Relaxed structures: Fm-3m PbF2(111) on P-6m2 InSe(0001)

1 cell of PbF2(111) on 1 of InSe(0001), with [1-10] along [11-20]; the film is strained by −3.4% and −3.4% in the plane and +4.1% along its normal. The learned potential PET-MAD placed the film on the substrate, for up to three pairs of terminations. DFT then relaxed up to 6 Å on each side of the interface, with the rest of the substrate held and the rest of the film rigid, and the same atoms of each slab alone.

The interface (12 F, 8 In, 6 Pb and 8 Se atoms), relaxed in r2SCAN+rVV10:
34
Lattice="4.026 0 0 -2.013 3.4866 0 0 0 67.2" pbc="T T F"
Se 0.005 0.007 7.362
In 0.005 2.331 8.633
In 0 2.324 11.423
Se 0 0 12.69
Se 2.013 1.162 15.812
In 0 0 17.08
In 0 0 19.868
Se 2.013 1.162 21.136
Se 0 0 24.257
In 0 2.324 25.525
In 0 2.324 28.313
Se 0 0 29.581
Se 2.013 1.162 32.703
In 0 0 33.971
In 0.01 0.003 36.764
Se 2.024 1.165 38.024
F 0.024 0.02 40.495
Pb 0.024 2.344 41.302
F 2.038 1.182 42.286
F 0.03 2.345 43.828
Pb 2.044 1.183 44.806
F 0.031 0.022 45.746
F 2.045 1.184 47.419
Pb 0.032 0.022 48.353
F 0.031 2.346 49.288
F 0.032 0.022 50.961
Pb 0.032 2.346 51.895
F 2.044 1.184 52.829
F 0.032 2.346 54.502
Pb 2.039 1.185 55.452
F 0.025 0.021 56.428
F 2.038 1.182 57.985
Pb 0.024 0.021 58.98
F 0.028 2.349 59.812

The strained slab of Fm-3m PbF2(111) alone (12 F and 6 Pb atoms), relaxed in r2SCAN+rVV10:
18
Lattice="4.026 0 0 -2.013 3.4866 0 0 0 33.6" pbc="T T F"
F 0.036 0.027 7.149
Pb 0.035 2.35 7.974
F 2.049 1.189 8.954
F 0.038 2.351 10.496
Pb 2.051 1.189 11.482
F 0.039 0.027 12.423
F 2.052 1.189 14.097
Pb 0.039 0.027 15.03
F 0.039 2.351 15.965
F 0.039 0.026 17.638
Pb 0.039 2.351 18.572
F 2.052 1.189 19.506
F 0.039 2.351 21.18
Pb 2.046 1.19 22.13
F 0.033 0.026 23.106
F 2.046 1.186 24.662
Pb 0.031 0.026 25.657
F 0.036 2.353 26.489
